Relaxed structures from a DFT study of CHC(CH)N adsorbed on Mo(111)

They can include metastable forms and reference structures, such as a clean host or a free molecule. Learned potentials proposed many of the starting structures, and made any amorphous part.

A slab (C3H2Mo84N), relaxed in rev-vdW-DF2 with the first 42 atoms held:
90
Lattice="11.7814 0 0 -5.8907 10.203 0 0 0 25" pbc="T T F"
Mo 9.257 0.486 6
Mo 1.683 1.943 6
Mo 5.891 3.401 6
Mo -1.683 4.859 6
Mo 2.525 6.316 6
Mo 6.732 7.774 6
Mo -0.841 9.231 6
Mo 6.732 0.972 6.909
Mo -0.841 2.429 6.909
Mo 3.366 3.887 6.909
Mo 7.574 5.344 6.909
Mo 0 6.802 6.909
Mo 4.208 8.26 6.909
Mo -3.366 9.717 6.909
Mo 0 0 7.818
Mo 4.208 1.458 7.818
Mo 8.415 2.915 7.818
Mo 0.842 4.373 7.818
Mo 5.049 5.83 7.818
Mo -2.525 7.288 7.818
Mo 1.683 8.745 7.818
Mo 9.257 0.486 8.727
Mo 1.683 1.943 8.727
Mo 5.891 3.401 8.727
Mo -1.683 4.859 8.727
Mo 2.525 6.316 8.727
Mo 6.732 7.774 8.727
Mo -0.841 9.231 8.727
Mo 6.732 0.972 9.636
Mo -0.841 2.429 9.636
Mo 3.366 3.887 9.636
Mo 7.574 5.344 9.636
Mo 0 6.802 9.636
Mo 4.208 8.26 9.636
Mo -3.366 9.717 9.636
Mo 0 0 10.545
Mo 4.208 1.458 10.545
Mo 8.415 2.915 10.545
Mo 0.842 4.373 10.545
Mo 5.049 5.83 10.545
Mo -2.525 7.288 10.545
Mo 1.683 8.745 10.545
Mo 9.262 0.479 11.464
Mo 1.684 1.941 11.469
Mo 5.895 3.411 11.463
Mo -1.685 4.86 11.468
Mo 2.52 6.317 11.471
Mo 6.732 7.774 11.453
Mo -0.855 9.226 11.461
Mo 6.733 0.968 12.376
Mo -0.832 2.424 12.397
Mo 3.368 3.888 12.398
Mo 7.585 5.331 12.373
Mo -0.005 6.795 12.41
Mo 4.202 8.25 12.403
Mo -3.358 9.724 12.372
Mo 4.206 1.467 13.299
Mo 8.424 2.906 13.296
Mo 0.836 4.369 13.312
Mo 5.059 5.835 13.317
Mo -2.546 7.286 13.332
Mo 1.647 8.742 13.283
Mo -5.876 10.192 13.321
Mo 9.274 0.49 14.238
Mo 5.89 3.399 14.246
Mo 6.756 7.762 14.169
Mo -0.85 9.23 14.245
Mo 1.684 1.958 14.26
Mo -1.67 4.848 14.258
Mo 2.514 6.296 14.257
Mo 6.733 0.969 14.998
Mo -0.819 2.408 15.047
Mo 3.386 3.903 15.044
Mo -0.034 6.793 15.042
Mo 4.051 8.282 15.044
Mo 7.612 5.237 15.079
Mo -3.299 9.799 15.08
Mo 4.271 1.522 15.776
Mo 8.443 2.822 15.77
Mo 0.844 4.372 15.762
Mo 5.198 5.843 15.815
Mo -2.749 7.333 15.848
Mo 1.623 8.756 15.759
Mo -5.765 10.117 15.819
N 5.823 7.945 16.069
C 6.991 7.72 16.84
C 7.273 6.305 17.02
C -4.003 8.93 17.017
H 7.635 5.935 17.989
H -3.531 9.142 17.986

A slab (C3H2Mo84N), relaxed in rev-vdW-DF2 with the first 42 atoms held:
90
Lattice="11.7814 0 0 -5.8907 10.203 0 0 0 25" pbc="T T F"
Mo 9.257 0.486 6
Mo 1.683 1.943 6
Mo 5.891 3.401 6
Mo -1.683 4.859 6
Mo 2.525 6.316 6
Mo 6.732 7.774 6
Mo -0.841 9.231 6
Mo 6.732 0.972 6.909
Mo -0.841 2.429 6.909
Mo 3.366 3.887 6.909
Mo 7.574 5.344 6.909
Mo 0 6.802 6.909
Mo 4.208 8.26 6.909
Mo -3.366 9.717 6.909
Mo 0 0 7.818
Mo 4.208 1.458 7.818
Mo 8.415 2.915 7.818
Mo 0.842 4.373 7.818
Mo 5.049 5.83 7.818
Mo -2.525 7.288 7.818
Mo 1.683 8.745 7.818
Mo 9.257 0.486 8.727
Mo 1.683 1.943 8.727
Mo 5.891 3.401 8.727
Mo -1.683 4.859 8.727
Mo 2.525 6.316 8.727
Mo 6.732 7.774 8.727
Mo -0.841 9.231 8.727
Mo 6.732 0.972 9.636
Mo -0.841 2.429 9.636
Mo 3.366 3.887 9.636
Mo 7.574 5.344 9.636
Mo 0 6.802 9.636
Mo 4.208 8.26 9.636
Mo -3.366 9.717 9.636
Mo 0 0 10.545
Mo 4.208 1.458 10.545
Mo 8.415 2.915 10.545
Mo 0.842 4.373 10.545
Mo 5.049 5.83 10.545
Mo -2.525 7.288 10.545
Mo 1.683 8.745 10.545
Mo 9.258 0.49 11.459
Mo 1.676 1.95 11.473
Mo 5.894 3.406 11.47
Mo -1.683 4.856 11.467
Mo 2.522 6.313 11.468
Mo 6.727 7.776 11.455
Mo -0.837 9.233 11.46
Mo 6.738 0.968 12.39
Mo -0.852 2.43 12.412
Mo 3.369 3.884 12.39
Mo 7.571 5.347 12.362
Mo -0.009 6.792 12.406
Mo 4.212 8.246 12.383
Mo -3.371 9.723 12.399
Mo -2.545 7.288 13.239
Mo 11.775 0.002 13.296
Mo 4.204 1.454 13.292
Mo 8.41 2.927 13.298
Mo 0.824 4.366 13.301
Mo 5.07 5.831 13.302
Mo 1.678 8.736 13.283
Mo 9.254 0.443 14.245
Mo -0.876 9.227 14.245
Mo 1.674 1.971 14.28
Mo 5.9 3.39 14.25
Mo -1.711 4.892 14.302
Mo 2.535 6.287 14.274
Mo 6.764 7.786 14.258
Mo 6.73 0.965 15.009
Mo 3.397 3.887 15.023
Mo 0.027 6.854 15.03
Mo 4.207 8.236 15.008
Mo -3.377 9.748 15.022
Mo -0.89 2.351 15.076
Mo 7.544 5.369 15.084
Mo 4.206 1.461 15.742
Mo 1.712 8.749 15.745
Mo 8.378 2.841 15.827
Mo 0.851 4.401 15.751
Mo 5.019 5.846 15.774
Mo 5.857 10.163 15.76
Mo -2.45 7.299 15.869
C -1.376 4.15 16.387
C -2.427 5.113 16.957
C 8.02 4.535 17.056
H -0.605 4.081 17.23
N -2.067 6.33 17.44
H 7.415 4.792 17.935
